Relaxed crystal structures

YRh3P (I4mm), relaxed in r2SCAN:
{"group": "I4mm", "cell": {"a": 3.968, "c": 10.382}, "sites": [["Y", "2a", 0, 0, 0], ["Rh", "2a", 0, 0, 0.4204], ["Rh", "4b", 0, 0.5, 0.2435], ["P", "2a", 0, 0, 0.6316]]}

SrAuZn3 (I4mm), relaxed in r2SCAN:
{"group": "I4mm", "cell": {"a": 4.326, "c": 10.975}, "sites": [["Sr", "2a", 0, 0, 0], ["Au", "2a", 0, 0, 0.3863], ["Zn", "2a", 0, 0, 0.6238], ["Zn", "4b", 0, 0.5, 0.248]]}

CaPdAl3 (I4mm), relaxed in r2SCAN:
{"group": "I4mm", "cell": {"a": 4.217, "c": 11.024}, "sites": [["Ca", "2a", 0, 0, 0], ["Pd", "2a", 0, 0, 0.3791], ["Al", "2a", 0, 0, 0.6034], ["Al", "4b", 0, 0.5, 0.2553]]}
